Relaxed surfaces of Ti4W10Bi2RbK (P4/nmm)

Miller indices refer to the conventional cell with roughly a = 4.5 Å, c = 37.8 Å. A slab's termination, or an adsorbate's site, needn't be the most stable one. Unless it was free, the lattice is the bulk crystal's, which may come from another functional.

A (001) slab (4 Bi, 2 K, 2 Rb, 8 Ti and 20 W atoms, net moment 3.9 μB), relaxed in r2SCAN+rVV10 with the first 28 atoms held:
36
Lattice="4.4764 0 0 0 4.4764 0 0 0 51.0006" pbc="T T F"
Bi 1.119 1.119 13.077
K 3.357 3.357 14.439
Rb 1.119 1.119 17.13
Bi 3.357 3.357 18.803
Ti 3.357 1.119 20.668
Ti 1.119 3.357 20.668
W 1.119 1.119 22.222
W 3.357 3.357 22.22
W 3.357 1.119 23.775
W 1.119 3.357 23.775
W 1.119 1.119 25.365
W 3.357 3.357 25.358
W 3.357 1.119 26.942
W 1.119 3.357 26.942
W 1.119 1.119 28.486
W 3.357 3.357 28.482
Ti 3.357 1.119 30.09
Ti 1.119 3.357 30.09
W 1.119 1.119 31.699
W 3.357 3.357 31.694
W 3.357 1.119 33.239
W 1.119 3.357 33.239
W 1.119 1.119 34.823
W 3.357 3.357 34.815
W 3.357 1.119 36.406
W 1.119 3.357 36.406
W 1.119 1.119 37.96
W 3.357 3.357 37.959
K 1.119 1.119 7.894
Bi 3.357 3.357 9.321
Ti 3.357 1.119 11.192
Ti 1.119 3.357 11.192
Ti 3.357 1.119 39.506
Ti 1.119 3.357 39.506
Bi 1.119 1.119 41.336
Rb 3.357 3.357 43.135

A (101) slab (12 Bi, 6 K, 6 Rb, 24 Ti and 60 W atoms, net moment 14.1 μB), relaxed in r2SCAN+rVV10 with the first 40 atoms held:
108
Lattice="4.4764 0 0 0 38.0555 0 0 0 29.2301" pbc="T T F"
W 3.357 6.892 12.207
Ti 1.119 8.435 12.389
Ti 3.357 27.514 12.395
W 1.119 29.057 12.578
Rb 3.357 11.949 12.806
W 3.357 30.599 12.761
W 1.119 32.179 12.948
W 3.357 33.744 13.133
Bi 3.357 15.973 13.282
W 1.119 35.278 13.315
Ti 1.119 17.843 13.504
Ti 3.357 36.871 13.504
W 1.119 0.413 13.693
W 3.357 1.942 13.874
K 3.357 21.065 13.885
W 1.119 3.515 14.06
W 3.357 5.087 14.247
W 1.119 6.63 14.429
Bi 3.357 25.399 14.399
Ti 3.357 8.172 14.612
Ti 1.119 27.251 14.618
Bi 1.119 10.024 14.831
W 3.357 28.792 14.801
W 1.119 30.336 14.983
W 3.357 31.908 15.17
K 1.119 14.358 15.345
W 1.119 33.481 15.356
W 3.357 35.01 15.537
Ti 3.357 17.58 15.726
Ti 1.119 36.607 15.726
W 3.357 0.145 15.915
Bi 1.119 19.449 15.948
W 1.119 1.679 16.097
W 3.357 3.244 16.282
Rb 1.119 23.474 16.425
W 1.119 4.824 16.469
W 3.357 6.366 16.652
Ti 1.119 7.909 16.835
Ti 3.357 26.987 16.841
W 1.119 28.53 17.023
Ti 3.357 28.541 7.793
Rb 3.357 12.198 7.853
W 1.119 29.926 8.184
W 3.357 31.344 8.423
K 3.357 20.464 8.546
W 1.119 32.875 8.566
Bi 3.357 16.394 8.74
W 3.357 34.379 8.796
W 1.119 35.859 8.898
Ti 3.357 37.444 9.098
W 1.119 0.964 9.283
W 3.357 2.452 9.516
Ti 1.119 17.812 9.599
W 1.119 3.985 9.668
Bi 3.357 26.297 9.671
W 3.357 5.53 9.895
W 1.119 6.99 10.027
Bi 1.119 10.262 10.017
Ti 1.119 27.932 10.049
Ti 3.357 8.499 10.195
W 3.357 29.405 10.315
W 1.119 30.944 10.557
W 3.357 32.508 10.744
K 1.119 14.644 10.877
W 1.119 34.072 10.934
W 3.357 35.595 11.106
Ti 3.357 18.049 11.328
Ti 1.119 37.159 11.296
Bi 1.119 20.033 11.415
W 3.357 0.672 11.475
W 1.119 2.195 11.658
Rb 1.119 24.138 11.662
W 3.357 3.758 11.84
W 1.119 5.331 12.031
W 3.357 30.092 17.199
W 1.119 31.665 17.39
Rb 3.357 11.285 17.568
W 3.357 33.227 17.572
Bi 3.357 15.39 17.815
W 1.119 34.751 17.755
Ti 1.119 17.374 17.902
Ti 3.357 36.319 17.934
W 1.119 37.883 18.124
W 3.357 1.351 18.296
K 3.357 20.779 18.353
W 1.119 2.915 18.486
W 3.357 4.478 18.673
W 1.119 6.018 18.915
Ti 1.119 26.923 19.035
Ti 3.357 7.491 19.181
Bi 3.357 25.161 19.213
W 3.357 28.432 19.203
W 1.119 29.893 19.335
Bi 1.119 9.125 19.559
Ti 3.357 17.61 19.631
W 3.357 31.437 19.562
W 1.119 32.971 19.714
W 3.357 34.458 19.947
Ti 1.119 36.034 20.132
W 3.357 37.62 20.332
W 1.119 1.044 20.434
Bi 1.119 19.028 20.49
W 3.357 2.547 20.664
K 1.119 14.959 20.684
W 1.119 4.079 20.808
W 3.357 5.497 21.046
Ti 1.119 6.882 21.437
Rb 1.119 23.225 21.377

A (100) slab (12 Bi, 6 K, 6 Rb, 24 Ti and 60 W atoms, net moment 14.4 μB), relaxed in r2SCAN+rVV10 with the first 36 atoms held:
108
Lattice="4.4764 0 0 0 37.7913 0 0 0 27.0911" pbc="T T F"
Ti 1.119 0 12.426
W 3.357 1.604 12.426
W 1.119 3.148 12.426
W 3.357 4.725 12.426
W 1.119 6.316 12.426
W 3.357 7.868 12.426
Ti 1.119 9.422 12.426
Rb 3.357 12.96 12.426
Bi 3.357 17.013 12.426
Ti 1.119 18.896 12.426
K 3.357 22.14 12.426
Bi 3.357 26.504 12.426
Ti 1.119 28.369 12.426
W 3.357 29.921 12.426
W 1.119 31.476 12.426
W 3.357 33.059 12.426
W 1.119 34.643 12.426
W 3.357 36.183 12.426
Ti 3.357 0 14.665
W 1.119 1.609 14.665
W 3.357 3.148 14.665
W 1.119 4.732 14.665
W 3.357 6.316 14.665
W 1.119 7.87 14.665
Ti 3.357 9.422 14.665
Bi 1.119 11.287 14.665
K 1.119 15.651 14.665
Ti 3.357 18.896 14.665
Bi 1.119 20.778 14.665
Rb 1.119 24.831 14.665
Ti 3.357 28.369 14.665
W 1.119 29.923 14.665
W 3.357 31.476 14.665
W 1.119 33.066 14.665
W 3.357 34.643 14.665
W 1.119 36.187 14.665
K 3.357 20.95 7.192
Rb 3.357 12.551 7.33
Bi 3.357 27.126 7.383
Bi 3.357 16.991 7.828
Ti 1.119 9.058 7.862
Ti 1.119 28.683 7.909
W 3.357 1.589 7.974
W 1.119 3.078 8.042
W 3.357 4.601 8
W 1.119 6.152 8.049
W 3.357 7.605 7.983
W 3.357 30.173 7.99
W 3.357 33.182 8.014
W 1.119 34.708 8.039
W 3.357 36.209 7.984
Ti 1.119 37.786 7.979
W 1.119 31.63 8.054
Ti 1.119 18.447 8.556
Rb 1.119 25.101 9.651
Bi 1.119 11.185 9.972
Ti 3.357 9.346 10.072
K 1.119 15.415 10.14
Bi 1.119 20.849 10.101
Ti 3.357 28.414 10.072
Ti 3.357 0 10.202
W 1.119 1.575 10.193
W 3.357 3.108 10.202
W 1.119 4.683 10.199
W 3.357 6.258 10.2
W 1.119 7.815 10.169
W 1.119 29.972 10.187
W 3.357 31.535 10.203
W 1.119 33.113 10.199
W 3.357 34.685 10.201
W 1.119 36.217 10.195
Ti 3.357 18.864 10.262
Ti 1.119 18.927 16.829
Ti 1.119 0 16.889
W 3.357 1.574 16.896
W 1.119 3.107 16.89
W 3.357 4.678 16.892
W 1.119 6.257 16.888
W 3.357 7.819 16.904
W 3.357 29.976 16.922
W 1.119 31.533 16.891
W 3.357 33.108 16.892
W 1.119 34.684 16.889
W 3.357 36.216 16.898
Ti 1.119 9.377 17.019
Bi 3.357 16.942 16.99
K 3.357 22.376 16.951
Ti 1.119 28.445 17.019
Bi 3.357 26.606 17.119
Rb 3.357 12.69 17.44
Ti 3.357 19.344 18.536
W 3.357 6.161 19.037
W 3.357 31.64 19.042
W 3.357 34.713 19.049
Ti 3.357 0.005 19.112
W 1.119 1.582 19.107
W 3.357 3.083 19.052
W 1.119 4.61 19.078
W 1.119 7.618 19.101
W 1.119 30.186 19.108
W 1.119 33.19 19.091
W 1.119 36.202 19.117
Ti 3.357 9.109 19.182
Ti 3.357 28.733 19.229
Bi 1.119 20.8 19.263
Bi 1.119 10.666 19.708
Rb 1.119 25.241 19.761
K 1.119 16.841 19.9

A (103) slab (12 Bi, 6 K, 6 Rb, 24 Ti and 60 W atoms, net moment 8.6 μB), relaxed in r2SCAN+rVV10 with the first 74 atoms held:
108
Lattice="4.4764 0 0 0 40.1065 0 0 0 32.755" pbc="T T F"
W 3.357 2.592 12.159
K 3.357 22.736 12.191
Ti 3.357 29.354 12.168
W 1.119 36.016 12.16
W 1.119 4.084 12.69
W 1.119 30.819 12.688
W 3.357 37.467 12.675
W 3.357 5.576 13.22
Ti 3.357 18.929 13.214
W 3.357 32.282 13.208
Ti 1.119 38.982 13.214
Rb 3.357 12.587 13.336
W 1.119 7.041 13.74
Bi 3.357 26.848 13.653
W 1.119 33.781 13.741
W 3.357 0.387 13.751
Bi 1.119 20.703 13.844
W 1.119 1.843 14.268
Ti 3.357 8.504 14.26
Ti 1.119 28.605 14.277
W 3.357 35.266 14.269
Bi 3.357 16.406 14.693
W 3.357 3.328 14.796
W 3.357 30.068 14.797
W 1.119 36.721 14.786
Bi 1.119 10.261 14.884
Rb 1.119 24.522 15.201
W 1.119 4.827 15.329
Ti 1.119 18.18 15.323
W 1.119 31.532 15.317
Ti 3.357 38.233 15.323
W 3.357 6.29 15.849
W 3.357 33.024 15.847
W 1.119 39.749 15.862
K 1.119 14.373 16.346
W 3.357 1.093 16.377
Ti 1.119 7.754 16.369
K 3.357 21.237 16.409
Ti 3.357 27.856 16.386
W 1.119 34.517 16.378
W 1.119 2.586 16.908
W 1.119 29.32 16.906
W 3.357 35.968 16.893
W 3.357 4.077 17.438
Ti 3.357 17.43 17.432
W 3.357 30.783 17.426
Ti 1.119 37.483 17.432
Rb 3.357 11.088 17.554
Bi 3.357 25.349 17.871
W 1.119 5.542 17.958
W 1.119 32.282 17.959
W 3.357 38.995 17.969
Bi 1.119 19.204 18.062
W 1.119 0.344 18.486
Ti 3.357 7.005 18.478
Ti 1.119 27.106 18.495
W 3.357 33.767 18.487
Bi 3.357 14.907 18.911
W 3.357 1.829 19.014
W 3.357 28.569 19.015
W 1.119 35.222 19.004
Bi 1.119 8.762 19.102
Rb 1.119 23.023 19.419
W 1.119 3.328 19.547
Ti 1.119 16.681 19.541
W 1.119 30.034 19.535
Ti 3.357 36.734 19.541
W 3.357 4.791 20.067
W 3.357 31.525 20.065
W 1.119 38.25 20.08
Ti 1.119 6.255 20.587
K 1.119 12.874 20.564
W 1.119 33.018 20.596
W 3.357 39.701 20.595
Ti 3.357 31.357 7.884
W 1.119 32.611 8.585
W 3.357 33.942 9.127
Bi 3.357 28.785 9.234
W 1.119 35.403 9.594
Ti 1.119 30.272 9.973
W 3.357 36.822 10.156
Bi 3.357 18.364 10.283
W 3.357 31.644 10.553
W 1.119 38.241 10.596
Rb 1.119 26.342 10.696
W 1.119 33.084 11.126
Ti 3.357 39.753 11.148
Ti 1.119 19.561 11.293
W 1.119 1.168 11.682
W 3.357 34.561 11.65
K 1.119 16.109 11.836
K 3.357 19.501 20.919
W 1.119 1.049 21.105
W 3.357 34.442 21.073
Ti 3.357 16.049 21.462
W 3.357 2.525 21.629
Ti 1.119 35.963 21.607
Rb 3.357 9.268 22.059
W 1.119 3.966 22.202
W 3.357 37.476 22.159
Bi 1.119 17.246 22.472
W 1.119 38.894 22.599
Ti 3.357 5.337 22.782
W 3.357 0.207 23.161
Bi 1.119 6.825 23.521
W 1.119 1.668 23.628
W 3.357 2.999 24.17
Ti 1.119 4.252 24.871

A (101) slab (12 Bi, 6 K, 6 Rb, 24 Ti and 60 W atoms, net moment 14.1 μB), relaxed in r2SCAN+rVV10 with the first 44 atoms held:
108
Lattice="4.4764 0 0 0 38.0555 0 0 0 29.6688" pbc="T T F"
W 3.357 5.613 12.243
W 1.119 7.157 12.426
Bi 3.357 25.925 12.395
Ti 3.357 8.699 12.609
Ti 1.119 27.777 12.615
Bi 1.119 10.551 12.828
W 3.357 29.319 12.797
W 1.119 30.862 12.98
W 3.357 32.435 13.166
K 1.119 14.884 13.341
W 1.119 34.007 13.353
W 3.357 35.537 13.534
Ti 3.357 18.106 13.723
Ti 1.119 37.134 13.723
W 3.357 0.672 13.912
Bi 1.119 19.976 13.945
W 1.119 2.205 14.093
W 3.357 3.771 14.279
Rb 1.119 24 14.421
W 1.119 5.35 14.466
W 3.357 6.892 14.649
Ti 1.119 8.435 14.831
Ti 3.357 27.514 14.837
W 1.119 29.057 15.02
Rb 3.357 11.949 15.248
W 3.357 30.599 15.203
W 1.119 32.179 15.39
W 3.357 33.744 15.575
Bi 3.357 15.973 15.724
W 1.119 35.278 15.757
Ti 1.119 17.843 15.946
Ti 3.357 36.871 15.946
W 1.119 0.413 16.135
W 3.357 1.942 16.316
K 3.357 21.065 16.327
W 1.119 3.515 16.502
W 3.357 5.087 16.689
Bi 3.357 25.399 16.841
W 1.119 6.63 16.871
Ti 3.357 8.172 17.054
Ti 1.119 27.251 17.06
W 3.357 28.792 17.243
Bi 1.119 10.024 17.273
W 1.119 30.336 17.426
Bi 3.357 27.21 7.418
Ti 1.119 28.652 8.16
K 1.119 16.621 8.279
W 3.357 30.117 8.424
W 1.119 31.554 8.658
W 3.357 33.1 8.803
W 1.119 34.613 9.008
W 3.357 36.11 9.13
Rb 1.119 24.825 9.258
Ti 1.119 37.685 9.315
Bi 1.119 20.48 9.401
W 3.357 1.224 9.498
W 1.119 2.704 9.738
W 3.357 4.229 9.884
Ti 3.357 18.975 9.948
W 1.119 5.777 10.112
W 3.357 7.241 10.25
Rb 3.357 12.15 10.285
Ti 3.357 28.104 10.276
Ti 1.119 8.723 10.365
W 1.119 29.645 10.579
W 3.357 31.194 10.783
W 1.119 32.763 10.963
W 3.357 34.324 11.15
Bi 3.357 16.424 11.187
W 1.119 35.849 11.324
Ti 3.357 37.416 11.514
Ti 1.119 18.368 11.611
W 1.119 0.931 11.691
W 3.357 2.458 11.88
K 3.357 21.827 11.863
W 1.119 4.029 12.063
W 3.357 31.92 17.606
K 1.119 14.122 17.806
W 1.119 33.492 17.789
W 3.357 35.018 17.977
Ti 3.357 17.581 18.058
Ti 1.119 36.589 18.154
W 3.357 0.101 18.345
W 1.119 1.625 18.519
Bi 1.119 19.525 18.482
W 3.357 3.186 18.706
W 1.119 4.756 18.886
W 3.357 6.305 19.09
Ti 3.357 27.226 19.304
Ti 1.119 7.845 19.393
Rb 1.119 23.799 19.384
W 1.119 28.709 19.419
W 3.357 30.172 19.556
Ti 1.119 16.974 19.721
W 1.119 31.72 19.785
W 3.357 33.245 19.931
W 1.119 34.725 20.171
Bi 3.357 15.47 20.268
Rb 3.357 11.125 20.411
Ti 3.357 36.32 20.354
W 1.119 37.895 20.538
W 3.357 1.336 20.661
W 1.119 2.849 20.866
W 3.357 4.395 21.011
W 1.119 5.832 21.245
K 3.357 19.328 21.39
Ti 3.357 7.298 21.509
Bi 1.119 8.739 22.251

A (102) slab (12 Bi, 6 K, 6 Rb, 24 Ti and 60 W atoms, net moment 13.7 μB), relaxed in r2SCAN+rVV10 with the first 64 atoms held:
108
Lattice="4.4764 0 0 0 38.8373 0 0 0 31.9935" pbc="T T F"
Bi 3.357 25.016 12.306
W 3.357 5.851 12.366
W 1.119 34.954 12.36
Ti 1.119 7.363 12.724
Ti 3.357 17.097 12.73
Ti 1.119 26.831 12.736
Ti 3.357 36.515 12.73
W 3.357 28.342 13.094
W 1.119 38.081 13.101
Bi 1.119 18.929 13.164
W 3.357 0.742 13.456
Rb 3.357 10.805 13.54
W 1.119 29.854 13.452
W 1.119 2.283 13.821
W 3.357 31.395 13.817
Rb 1.119 22.872 14.098
W 3.357 3.824 14.186
W 1.119 32.936 14.182
W 1.119 5.336 14.544
Bi 3.357 14.749 14.474
W 3.357 34.434 14.537
Ti 3.357 6.847 14.902
Ti 1.119 16.581 14.908
Ti 3.357 26.315 14.914
Ti 1.119 36 14.908
Bi 1.119 8.661 15.332
W 1.119 27.827 15.272
W 3.357 37.561 15.278
W 1.119 0.226 15.634
W 3.357 29.338 15.63
K 3.357 19.738 15.656
W 3.357 1.76 15.997
W 1.119 30.886 15.997
K 1.119 12.908 16.338
W 1.119 3.308 16.364
W 3.357 32.42 16.36
W 3.357 4.819 16.722
Bi 3.357 23.985 16.662
W 1.119 33.923 16.716
Ti 1.119 6.331 17.08
Ti 3.357 16.065 17.086
Ti 1.119 25.799 17.092
Ti 3.357 35.484 17.086
W 3.357 27.31 17.449
Bi 1.119 17.897 17.52
W 1.119 37.049 17.457
W 1.119 28.822 17.808
W 3.357 38.547 17.812
Rb 3.357 9.774 17.895
W 1.119 1.251 18.177
W 3.357 30.363 18.173
W 3.357 2.792 18.542
Rb 1.119 21.84 18.454
W 1.119 31.904 18.538
Bi 3.357 13.717 18.83
W 1.119 4.304 18.9
W 3.357 33.402 18.893
Ti 3.357 5.815 19.258
Ti 1.119 15.549 19.264
Ti 3.357 25.283 19.27
Ti 1.119 34.968 19.264
W 1.119 26.795 19.628
W 3.357 36.529 19.633
Bi 1.119 7.629 19.688
Bi 3.357 26.869 7.5
Ti 1.119 28.217 8.397
W 3.357 29.635 8.835
Rb 1.119 24.427 9.221
W 1.119 31.033 9.232
W 3.357 32.548 9.551
Bi 3.357 16.143 9.87
W 1.119 34.027 9.922
W 3.357 35.502 10.221
Ti 3.357 27.434 10.45
K 3.357 20.232 10.568
Ti 1.119 37.055 10.602
Ti 1.119 17.316 10.878
W 1.119 28.914 10.922
W 3.357 38.638 10.965
W 3.357 30.43 11.305
W 1.119 1.261 11.377
W 3.357 2.792 11.705
K 1.119 14.01 11.685
W 1.119 31.96 11.662
W 3.357 33.488 12.024
W 1.119 4.328 12.106
W 3.357 28.317 19.887
W 1.119 37.995 19.97
W 3.357 0.686 20.332
K 3.357 18.636 20.308
W 1.119 29.853 20.288
W 3.357 31.385 20.616
W 1.119 2.216 20.689
W 1.119 32.846 21.029
W 3.357 3.732 21.071
Ti 3.357 15.33 21.116
K 1.119 12.414 21.425
Ti 3.357 34.428 21.391
Ti 1.119 5.212 21.543
W 1.119 35.981 21.772
Bi 1.119 16.502 22.124
W 3.357 37.456 22.071
W 1.119 0.097 22.443
W 3.357 1.613 22.762
Rb 3.357 8.219 22.772
W 1.119 3.011 23.159
Ti 3.357 4.429 23.597
Bi 1.119 5.777 24.494

A (112) slab (16 Bi, 8 K, 8 Rb, 32 Ti and 80 W atoms, net moment 18.9 μB), relaxed in r2SCAN+rVV10 with the first 54 atoms held:
144
Lattice="6.3306 0 0 0 38.3179 0 0 0 28.1885" pbc="T T F"
W 3.165 29.249 11.913
W 0 29.25 11.913
Bi 3.165 10.348 11.956
W 1.583 2.059 12.172
W 4.748 2.059 12.172
Rb 0 11.998 12.232
W 3.165 32.343 12.431
W 0 32.35 12.432
W 1.583 5.183 12.696
W 4.748 5.183 12.696
K 3.165 14.652 12.677
Bi 0 15.995 12.902
W 0 35.428 12.948
W 3.165 35.424 12.947
Ti 1.583 8.247 13.209
Ti 4.748 8.247 13.209
Ti 1.583 27.456 13.217
Ti 4.748 27.456 13.217
W 0 0.279 13.479
W 3.165 0.275 13.478
Bi 3.165 19.708 13.524
K 0 21.052 13.749
W 1.583 30.52 13.731
W 4.748 30.52 13.731
W 0 3.36 13.995
W 3.165 3.353 13.994
Rb 3.165 23.705 14.194
W 1.583 33.644 14.254
W 4.748 33.644 14.254
W 0 6.454 14.513
W 3.165 6.453 14.513
Bi 0 25.356 14.47
Ti 1.583 17.59 14.774
Ti 4.748 17.59 14.774
Ti 1.583 36.749 14.774
Ti 4.748 36.749 14.774
W 0 28.726 15.035
W 3.165 28.727 15.035
Bi 0 9.825 15.078
W 1.583 1.536 15.294
W 4.748 1.536 15.294
Rb 3.165 11.475 15.354
W 0 31.82 15.553
W 3.165 31.827 15.554
W 1.583 4.66 15.817
W 4.748 4.66 15.817
K 0 14.129 15.799
Bi 3.165 15.472 16.024
W 0 34.901 16.069
W 3.165 34.905 16.07
Ti 1.583 7.724 16.331
Ti 4.748 7.724 16.331
Ti 1.583 26.933 16.339
Ti 4.748 26.933 16.339
Rb 3.165 27.991 6.044
Bi 0 27.195 7.657
Rb 3.165 11.972 8.029
W 1.58 34.663 8.222
W 4.75 34.663 8.222
Bi 0 10.386 8.298
W 3.165 7.299 8.47
W 0 7.42 8.514
Ti 1.605 37.8 8.595
Ti 4.726 37.8 8.595
Ti 1.778 18.489 8.91
Ti 4.553 18.489 8.91
W 0 29.893 8.935
W 3.165 30.214 8.899
W 1.396 2.595 9.206
W 4.935 2.595 9.206
K 0 14.986 9.25
W 0 32.915 9.284
W 3.165 32.931 9.301
W 1.589 5.688 9.576
W 4.742 5.688 9.576
Bi 3.165 16.135 9.648
W 0 35.979 9.812
W 3.165 35.97 9.806
Ti 1.533 28.14 9.903
Ti 4.797 28.14 9.903
Ti 1.609 8.725 10.015
Ti 4.721 8.725 10.015
W 3.165 0.819 10.291
Rb 0 24.54 10.342
W 0 0.777 10.351
Bi 0 20.202 10.383
K 3.165 21.589 10.414
W 1.578 31.096 10.646
W 4.753 31.096 10.646
W 0 3.879 10.901
W 3.165 3.868 10.852
Bi 3.165 26.119 11.217
W 1.576 34.184 11.17
W 4.755 34.184 11.17
W 0 6.964 11.4
W 3.165 6.966 11.427
Ti 1.738 18.038 11.59
Ti 4.593 18.038 11.59
Ti 1.598 37.288 11.652
Ti 4.733 37.288 11.652
W 0 38.031 16.58
W 3.165 38.027 16.582
Bi 0 19.216 16.665
W 1.585 30.032 16.815
W 4.746 30.032 16.815
W 0 2.832 17.097
W 3.165 2.833 17.095
K 3.165 20.505 17.13
W 1.581 33.124 17.345
W 4.749 33.124 17.345
W 0 5.853 17.655
W 3.165 5.857 17.667
Ti 1.55 17.037 17.788
Ti 4.781 17.037 17.788
Rb 0 23.48 18.032
Ti 1.584 36.196 17.97
Ti 4.747 36.196 17.97
Bi 3.165 25.178 18.064
W 0 28.323 18.139
W 3.165 28.307 18.154
W 1.582 0.995 18.317
W 4.749 0.995 18.317
Bi 3.165 8.876 18.495
W 0 31.384 18.703
W 3.165 31.376 18.684
W 1.588 4.017 18.937
W 4.742 4.017 18.937
Rb 0 10.688 18.884
Bi 0 15.083 19.112
W 3.165 34.149 19.075
W 0 34.22 19.051
Ti 1.53 6.726 19.572
Ti 4.801 6.726 19.572
Bi 3.165 18.211 19.744
Ti 1.541 26.946 19.718
Ti 4.79 26.946 19.718
W 0 37.854 19.722
W 3.165 37.854 19.719
W 1.591 29.636 19.816
W 4.74 29.636 19.816
W 0 2.131 20.102
W 3.165 2.132 20.101
K 3.165 14.639 20.282
K 0 18.324 21.006

A (114) slab (16 Bi, 8 K, 8 Rb, 32 Ti and 80 W atoms, net moment 16.4 μB), relaxed in r2SCAN+rVV10 with the first 52 atoms held:
144
Lattice="6.3306 0 0 0 39.8559 0 0 0 26.9045" pbc="T T F"
K 0 21.496 11.482
Rb 3.165 11.786 11.567
Ti 1.583 7.929 11.943
Ti 4.748 7.929 11.943
W 3.165 32.855 11.949
W 0 2.972 11.952
W 3.165 2.979 11.954
Ti 1.583 17.917 11.952
Ti 4.748 17.917 11.952
Ti 1.583 27.905 11.96
Ti 4.748 27.905 11.96
W 0 32.862 11.951
Ti 1.583 37.845 11.952
Ti 4.748 37.845 11.952
Rb 3.165 24.047 12.336
K 0 14.338 12.421
Bi 3.165 15.629 12.854
Bi 0 25.634 12.868
W 1.583 30.851 12.947
W 4.748 30.851 12.947
W 0 35.821 12.943
W 3.165 35.817 12.941
W 1.583 0.974 12.952
W 4.748 0.974 12.952
W 0 5.953 12.95
W 3.165 5.954 12.951
W 1.583 3.977 13.958
W 4.748 3.977 13.958
Bi 3.165 9.194 14.037
W 0 28.874 13.954
W 3.165 28.876 13.954
W 1.583 33.854 13.953
W 4.748 33.854 13.953
W 0 38.867 13.963
W 3.165 38.863 13.962
Bi 0 19.199 14.05
K 3.165 20.491 14.483
Rb 0 10.781 14.568
Ti 1.583 6.923 14.945
Ti 4.748 6.923 14.945
W 0 1.973 14.956
W 3.165 1.966 14.953
Ti 1.583 16.911 14.953
Ti 4.748 16.911 14.953
Ti 1.583 26.9 14.961
Ti 4.748 26.9 14.961
W 0 31.849 14.95
W 3.165 31.856 14.953
Ti 1.583 36.839 14.953
Ti 4.748 36.839 14.953
Rb 0 23.042 15.338
K 3.165 13.332 15.423
K 3.165 21.42 6.696
Rb 0 12.405 7.333
Bi 3.165 10.851 7.731
Bi 0 20.916 7.995
W 0 1.286 8.107
W 3.165 1.261 8.111
W 1.556 5.875 8.15
W 4.775 5.875 8.15
W 0 30.967 8.13
W 3.165 31.262 8.085
W 1.578 35.838 8.175
W 4.753 35.838 8.175
Ti 1.678 8.75 8.827
Ti 4.653 8.75 8.827
Ti 1.515 29.133 8.844
Ti 4.815 29.133 8.844
W 3.165 3.949 8.909
W 0 3.959 8.939
Rb 0 25.142 8.921
W 0 33.932 8.948
Ti 1.584 38.952 8.898
Ti 4.746 38.952 8.898
W 3.165 33.923 8.951
K 3.165 15.367 9.124
Ti 1.651 18.957 9.197
Ti 4.68 18.957 9.197
Bi 3.165 26.918 9.7
Bi 0 16.629 9.774
W 0 6.934 9.939
W 0 36.862 9.924
W 3.165 36.86 9.918
W 1.584 1.994 9.989
W 4.747 1.994 9.989
W 3.165 6.898 9.958
W 1.579 31.905 9.977
W 4.751 31.905 9.977
Bi 0 10.079 10.765
W 0 0.001 10.927
W 3.165 0.001 10.93
W 3.165 29.885 10.913
W 1.578 4.966 10.994
W 4.753 4.966 10.994
W 0 29.89 10.952
W 1.579 34.868 10.986
W 4.752 34.868 10.986
Bi 3.165 20.32 11.163
Bi 0 14.508 15.742
W 1.588 29.862 15.911
W 4.743 29.862 15.911
W 1.587 39.816 15.918
W 4.744 39.816 15.918
W 0 4.943 15.992
W 3.165 4.938 15.952
W 0 34.827 15.975
W 3.165 34.827 15.978
Bi 3.165 24.749 16.14
W 1.586 2.923 16.927
W 4.745 2.923 16.927
W 0 27.93 16.947
W 1.582 32.834 16.916
W 4.749 32.834 16.916
W 3.165 27.894 16.965
W 0 37.824 16.987
W 3.165 37.822 16.98
Bi 3.165 18.199 17.131
Bi 0 7.91 17.205
Ti 1.515 15.871 17.707
Ti 4.816 15.871 17.707
K 0 19.461 17.78
W 0 0.905 17.953
W 3.165 0.896 17.957
Rb 3.165 9.686 17.983
W 0 30.879 17.996
W 3.165 30.869 17.966
Ti 1.581 35.732 18.007
Ti 4.75 35.732 18.007
Ti 1.65 5.695 18.06
Ti 4.681 5.695 18.06
Ti 1.488 26.078 18.078
Ti 4.843 26.078 18.078
W 1.588 38.846 18.729
W 4.743 38.846 18.729
W 0 3.566 18.82
W 3.165 3.861 18.775
W 1.609 28.953 18.755
W 4.721 28.953 18.755
W 3.165 33.542 18.798
W 0 33.567 18.793
Bi 3.165 13.912 18.91
Bi 0 23.977 19.174
Rb 3.165 22.423 19.571
K 0 13.408 20.208
